Relaxed surfaces of RbZr2Te2O (P-3m1)

Miller indices refer to the conventional cell with roughly a = 3.8 Å, c = 11.5 Å. A slab's termination, or an adsorbate's site, needn't be the most stable one. Unless it was free, the lattice is the bulk crystal's, which may come from another functional.

A (10-10) slab with Te4Zr2 beyond the crystal's formula (O6Rb6Te16Zr14), relaxed in r2SCAN+rVV10:
42
Lattice="7.6089 0 0 0 11.4138 0 0 0 26.8826" pbc="T T F"
Te 1.902 10.306 7.411
Te 5.707 9.015 7.579
Rb 1.902 6.744 8.175
Te 4.047 2.742 8.672
Te 7.367 2.742 8.672
Zr 1.902 1.213 9.055
Zr 4.089 10.383 9.402
Zr 7.325 10.383 9.402
Rb 5.707 5.784 9.459
O 5.707 0.013 10.386
O 1.902 0.033 10.802
Te 0.063 8.314 11.229
Te 3.742 8.314 11.229
Zr 4.036 1.063 11.464
Zr 7.377 1.063 11.464
Te 1.902 2.993 12.085
Te 5.707 3.23 12.187
Zr 5.707 10.188 12.414
Zr 1.902 10.241 12.591
O 0 0 13.441
O 3.804 0 13.441
Rb 0 5.707 13.441
Rb 3.804 5.707 13.441
Zr 5.707 1.173 14.291
Zr 1.902 1.226 14.469
Te 1.902 8.184 14.696
Te 5.707 8.421 14.798
Zr 0.232 10.351 15.419
Zr 3.573 10.351 15.419
Te 3.867 3.1 15.654
Te 7.546 3.1 15.654
O 5.707 11.38 16.081
O 1.902 11.401 16.496
Rb 1.902 5.629 17.424
Zr 0.284 1.031 17.48
Zr 3.52 1.031 17.48
Zr 5.707 10.201 17.828
Te 0.242 8.672 18.211
Te 3.562 8.672 18.211
Rb 5.707 4.669 18.707
Te 1.902 2.399 19.304
Te 5.707 1.108 19.472

A (10-10) slab with Te2 beyond the crystal's formula (O4Rb4Te10Zr8), relaxed in r2SCAN+rVV10:
26
Lattice="3.8045 0 0 0 11.4138 0 0 0 30.1773" pbc="T T F"
Te 1.902 9.36 7.564
Te 0 1.994 8.708
Rb 1.902 5.165 8.921
Zr 0 10.586 9.221
O 1.902 11.251 10.68
Te 0 8.416 11.135
Zr 0 1.056 11.534
Te 1.902 3.07 12.17
Zr 1.902 10.208 12.511
Rb 0 5.771 13.225
O 0 11.343 13.622
Zr 1.902 1.122 14.468
Te 1.902 8.332 14.691
Te 0 3.082 15.487
Zr 0 10.292 15.71
O 1.902 0.071 16.555
Rb 1.902 5.643 16.952
Zr 0 1.206 17.666
Te 0 8.344 18.007
Zr 1.902 10.358 18.643
Te 1.902 2.998 19.043
O 0 0.163 19.497
Zr 1.902 0.828 20.957
Rb 0 6.249 21.256
Te 1.902 9.42 21.469
Te 0 2.054 22.614
